Relaxed structures: Fm-3m TiN(100) on Ibam Na3AgO2(110)

4 cells of TiN(100) on 1 of Na3AgO2(110), with [01-1] along [001]; the film is strained by +0.7% and −2.6% in the plane and +0.5% along its normal. The learned potential PET-MAD placed the film on the substrate, for up to three pairs of terminations. DFT then relaxed up to 6 Å on each side of the interface, with the rest of the substrate held and the rest of the film rigid, and the same atoms of each slab alone.

The interface (10 Ag, 24 N, 30 Na, 20 O and 24 Ti atoms), relaxed in r2SCAN+rVV10:
108
Lattice="5.8319 0 0 -2.916 6.0257 0 0 0 50.4" pbc="T T F"
Na 4.107 0.372 6.969
O -0.296 1.925 7.46
Na 1.273 3.345 8.123
Na -1.462 3.701 8.084
O 0.104 5.243 8.649
Ag -0.078 1.171 9.347
Ag 2.864 1.202 9.298
O 2.88 3.207 9.88
Na -1.44 4.91 10.467
Na 1.472 4.893 10.473
O 0.014 0.518 11.324
Na 1.443 2.382 11.714
Na 4.363 2.386 11.709
O -0.006 4.226 12.15
Na -1.458 5.903 12.972
Na 1.458 5.903 12.972
O 2.916 1.617 13.456
Ag 0 3.59 14.13
Ag 2.916 3.59 14.13
O 2.916 5.564 14.805
Na 1.458 1.278 15.289
Na 4.374 1.278 15.289
O 0 2.949 16.114
Na -1.458 4.799 16.543
Na 1.458 4.799 16.543
O 2.916 0.623 16.972
Na 1.458 2.295 17.798
Na 4.374 2.295 17.798
O 2.916 4.035 18.281
Ag 0 6.008 18.956
Ag 2.916 6.008 18.956
O 0 1.955 19.631
Na -1.458 3.695 20.114
Na 1.458 3.695 20.114
O 0 5.367 20.94
Na 1.458 1.191 21.369
Na 4.374 1.191 21.369
O 2.916 3.041 21.798
Na -1.458 4.712 22.623
Na 1.458 4.712 22.623
O 0 0.426 23.107
Ag 0 2.4 23.782
Ag 2.916 2.4 23.782
O 0 4.373 24.456
Na 1.458 0.087 24.94
Na 4.374 0.087 24.94
O 2.923 1.762 25.765
Na -1.447 3.595 26.198
Na 1.467 3.586 26.169
O 2.908 5.433 26.626
Na 1.447 1.105 27.438
Na 4.379 1.123 27.465
O 0.027 2.79 28.066
Ag 2.912 4.732 28.59
Ag 0.081 4.792 28.568
O 2.878 0.779 29.159
Na 1.527 2.541 29.918
Na 4.397 2.228 30.022
O 3.071 4.005 30.618
Na -1.333 5.748 30.564
Ti 2.987 3.96 32.465
N 1.543 2.444 32.696
N 4.472 2.443 32.723
N -1.362 5.467 32.797
N 1.538 5.471 32.769
Ti 0.097 3.961 32.938
Ti 0.074 0.929 32.959
Ti 3.028 0.981 32.955
N 3.006 0.937 34.913
N 0.092 0.953 34.911
Ti 1.573 2.471 34.934
Ti 4.441 2.474 34.938
N 0.092 3.954 34.901
N 3.006 3.956 34.88
Ti -1.392 5.438 34.935
Ti 1.572 5.439 34.943
Ti 0.091 0.931 37.001
Ti 3.008 0.949 36.997
N 1.549 2.452 37.049
Ti 0.091 3.958 36.987
Ti 3.007 3.954 37.036
N 4.466 2.451 37.051
N -1.367 5.458 37.057
N 1.549 5.458 37.057
N 0.093 0.942 39.137
N 3.009 0.942 39.137
N 0.093 3.955 39.137
N 3.009 3.955 39.137
Ti 1.549 2.449 39.167
Ti 4.465 2.449 39.167
Ti -1.367 5.462 39.167
Ti 1.549 5.462 39.167
Ti 0.091 0.941 41.253
Ti 3.007 0.941 41.253
N 1.551 2.448 41.274
N 4.467 2.448 41.274
Ti 0.091 3.954 41.253
Ti 3.007 3.954 41.253
N -1.365 5.46 41.274
N 1.551 5.46 41.274
Ti 1.551 2.447 43.263
Ti 4.467 2.447 43.263
Ti -1.365 5.46 43.263
Ti 1.551 5.46 43.263
N 0.094 0.943 43.456
N 3.01 0.943 43.456
N 0.094 3.955 43.456
N 3.01 3.955 43.456

The slab of Ibam Na3AgO2(110) alone (10 Ag, 30 Na and 20 O atoms), relaxed in r2SCAN+rVV10:
60
Lattice="5.8319 0 0 -2.916 6.0257 0 0 0 38.4" pbc="T T F"
Na 4.107 0.372 7.216
O -0.296 1.925 7.708
Na -1.462 3.701 8.331
Na 1.273 3.345 8.37
O 0.104 5.243 8.896
Ag 2.864 1.202 9.545
Ag -0.078 1.171 9.595
O 2.88 3.207 10.128
Na -1.44 4.91 10.714
Na 1.472 4.893 10.72
O 0.014 0.518 11.572
Na 1.443 2.382 11.961
Na 4.363 2.386 11.956
O -0.006 4.226 12.397
Na -1.458 5.903 13.219
Na 1.458 5.903 13.219
O 2.916 1.617 13.703
Ag 0 3.59 14.377
Ag 2.916 3.59 14.377
O 2.916 5.564 15.052
Na 1.458 1.278 15.536
Na 4.374 1.278 15.536
O 0 2.949 16.362
Na -1.458 4.799 16.79
Na 1.458 4.799 16.79
O 2.916 0.623 17.219
Na 1.458 2.295 18.045
Na 4.374 2.295 18.045
O 2.916 4.035 18.529
Ag 0 6.008 19.203
Ag 2.916 6.008 19.203
O 0 1.955 19.878
Na -1.458 3.695 20.362
Na 1.458 3.695 20.362
O 0 5.367 21.188
Na 1.458 1.191 21.616
Na 4.374 1.191 21.616
O 2.916 3.041 22.045
Na -1.458 4.712 22.871
Na 1.458 4.712 22.871
O 0 0.426 23.355
Ag 0 2.4 24.029
Ag 2.916 2.4 24.029
O 0 4.373 24.704
Na 1.458 0.087 25.188
Na 4.374 0.087 25.188
O 2.92 1.762 26.018
Na -1.449 3.601 26.464
Na 1.472 3.602 26.453
O 2.903 5.468 26.847
Na 1.448 1.085 27.703
Na 4.359 1.077 27.706
O 0.032 2.784 28.289
Ag 2.987 4.822 28.828
Ag 0.057 4.79 28.869
O 2.823 0.746 29.536
Na 1.645 2.642 30.008
Na 4.374 2.312 30.071
O 3.193 4.069 30.728
Na -1.185 5.614 31.181

The strained slab of Fm-3m TiN(100) alone (24 N and 24 Ti atoms), relaxed in r2SCAN+rVV10:
48
Lattice="5.8319 0 0 -2.916 6.0257 0 0 0 24" pbc="T T F"
N 1.553 2.445 6.658
N 4.469 2.445 6.658
N -1.363 5.458 6.658
N 1.553 5.458 6.658
Ti 0.095 0.939 6.838
Ti 3.011 0.939 6.839
Ti 0.095 3.951 6.838
Ti 3.011 3.952 6.839
N 0.095 0.939 8.815
N 3.011 0.939 8.815
N 0.095 3.952 8.815
N 3.011 3.952 8.815
Ti 1.553 2.445 8.859
Ti 4.469 2.445 8.859
Ti -1.363 5.458 8.859
Ti 1.553 5.458 8.859
Ti 0.095 0.939 10.909
Ti 3.012 0.939 10.91
Ti 0.096 3.952 10.909
Ti 3.011 3.952 10.91
N 1.553 2.445 10.972
N 4.469 2.445 10.972
N -1.363 5.458 10.972
N 1.553 5.458 10.972
N 0.096 0.939 13.048
N 3.012 0.939 13.048
N 0.096 3.951 13.048
N 3.012 3.951 13.048
Ti 1.553 2.446 13.078
Ti 4.469 2.446 13.078
Ti -1.363 5.459 13.078
Ti 1.553 5.459 13.078
Ti 0.095 0.938 15.164
Ti 3.011 0.938 15.164
N 1.554 2.445 15.185
N 4.47 2.445 15.185
Ti 0.095 3.951 15.164
Ti 3.011 3.951 15.164
N -1.362 5.457 15.185
N 1.554 5.457 15.185
Ti 1.554 2.444 17.174
Ti 4.471 2.444 17.174
Ti -1.361 5.457 17.174
Ti 1.555 5.457 17.174
N 0.098 0.939 17.367
N 3.014 0.939 17.367
N 0.098 3.952 17.367
N 3.014 3.952 17.367
